Relaxed structures: In0.625Al0.375P/Ge0.96875Sn0.03125 on GaAs(110)

Each layer is strained to the substrate's lattice, and an alloy is one quasirandom cell.

A superlattice of the two layers (Al12Ge62In20P32Sn2), relaxed in r2SCAN:
128
Lattice="7.9917 0 0 0 11.302 0 0 0 32.4341" pbc="T T T"
In 0 0.008 0.991
P 2.065 4.101 0.974
P 5.927 4.101 0.974
In 0 5.601 0.992
P 1.981 9.758 0.993
P 6.011 9.758 0.993
In 3.996 11.28 1.01
Al 3.996 5.439 1.153
In 2.025 2.719 3.127
In 5.967 2.719 3.127
P 3.996 6.711 3.138
In 2.032 8.291 3.079
In 5.96 8.291 3.079
P 0 1.255 3.172
P 0 6.833 3.201
P 3.996 1.15 3.27
P 1.999 4.3 5.125
P 5.993 4.3 5.125
Al 0 5.58 5.178
Al 3.996 5.572 5.205
P 2.114 9.67 5.223
P 5.878 9.67 5.223
In 0 11.066 5.198
Al 3.996 11.086 5.194
P 3.996 1.181 7.079
In 2.033 2.742 7.112
In 5.959 2.742 7.112
P 0 7.009 7.076
Al 2.03 8.272 7.137
Al 5.961 8.272 7.137
P 0 1.295 7.186
P 3.996 6.901 7.198
P 1.998 9.588 9.098
P 5.994 9.588 9.098
P 2.106 4.163 9.188
P 5.885 4.163 9.188
Al 3.996 5.543 9.184
In 0 5.561 9.192
In 0 11.11 9.204
In 3.996 11.114 9.209
P 3.996 6.716 11.243
P 0 1.26 11.273
In 2.035 2.74 11.279
In 5.957 2.74 11.279
In 2.036 8.281 11.258
In 5.956 8.281 11.258
P 3.996 1.143 11.392
P 0 6.835 11.388
P 1.997 4.267 13.303
P 5.995 4.267 13.303
Al 3.996 5.543 13.3
P 2.101 9.707 13.349
P 5.89 9.707 13.349
In 0 11.113 13.34
Al 3.996 11.102 13.349
Al 0 5.551 13.353
P 3.996 6.991 15.239
P 3.996 1.194 15.267
P 0 7.021 15.267
Al 2.016 8.355 15.281
Al 5.976 8.355 15.281
P 0 1.284 15.383
In 2.026 2.781 15.352
In 5.965 2.781 15.352
Ge 3.996 0.008 17.306
Ge 0 5.793 17.317
Ge 3.996 5.81 17.303
Ge 2.002 9.883 17.251
Ge 5.99 9.882 17.251
Ge 0 11.295 17.329
Ge 2.01 4.398 17.363
Ge 5.982 4.398 17.363
Ge 0 1.539 19.243
Ge 3.996 1.547 19.255
Ge 1.986 2.96 19.325
Ge 6.006 2.96 19.325
Ge 0 7.232 19.313
Ge 3.996 7.246 19.281
Ge 1.993 8.644 19.351
Ge 5.999 8.644 19.351
Ge 3.996 5.699 21.173
Ge 0 0.209 21.291
Ge 3.996 0.168 21.299
Ge 1.979 4.34 21.334
Ge 6.013 4.34 21.334
Ge 0 5.79 21.302
Ge 1.976 10.083 21.33
Ge 6.016 10.083 21.33
Ge 0 1.578 23.331
Ge 3.996 1.565 23.323
Ge 0 7.22 23.312
Sn 3.996 7.197 23.287
Ge 1.916 8.708 23.344
Ge 6.076 8.708 23.344
Ge 2.002 2.985 23.371
Ge 5.99 2.985 23.371
Ge 0 0.175 25.345
Ge 3.996 0.154 25.329
Ge 0 5.817 25.333
Ge 1.983 4.375 25.392
Ge 6.008 4.375 25.392
Ge 3.996 5.748 25.428
Ge 1.983 10.06 25.378
Ge 6.009 10.06 25.378
Ge 0 1.552 27.344
Ge 3.996 1.565 27.336
Ge 0 7.222 27.34
Ge 1.979 2.958 27.386
Ge 6.012 2.958 27.386
Ge 3.996 7.229 27.362
Ge 1.992 8.641 27.388
Ge 5.999 8.641 27.388
Ge 3.996 0.162 29.341
Ge 0 5.828 29.346
Ge 3.996 5.769 29.301
Ge 0 0.186 29.352
Ge 1.989 4.399 29.366
Ge 6.002 4.399 29.366
Ge 1.988 10.069 29.399
Ge 6.004 10.069 29.399
Ge 3.996 1.53 31.355
Ge 0 1.572 31.361
Ge 2.018 2.948 31.351
Ge 5.974 2.948 31.351
Ge 0 7.199 31.368
Ge 1.952 8.619 31.381
Ge 6.039 8.619 31.381
Sn 3.996 7.064 31.531
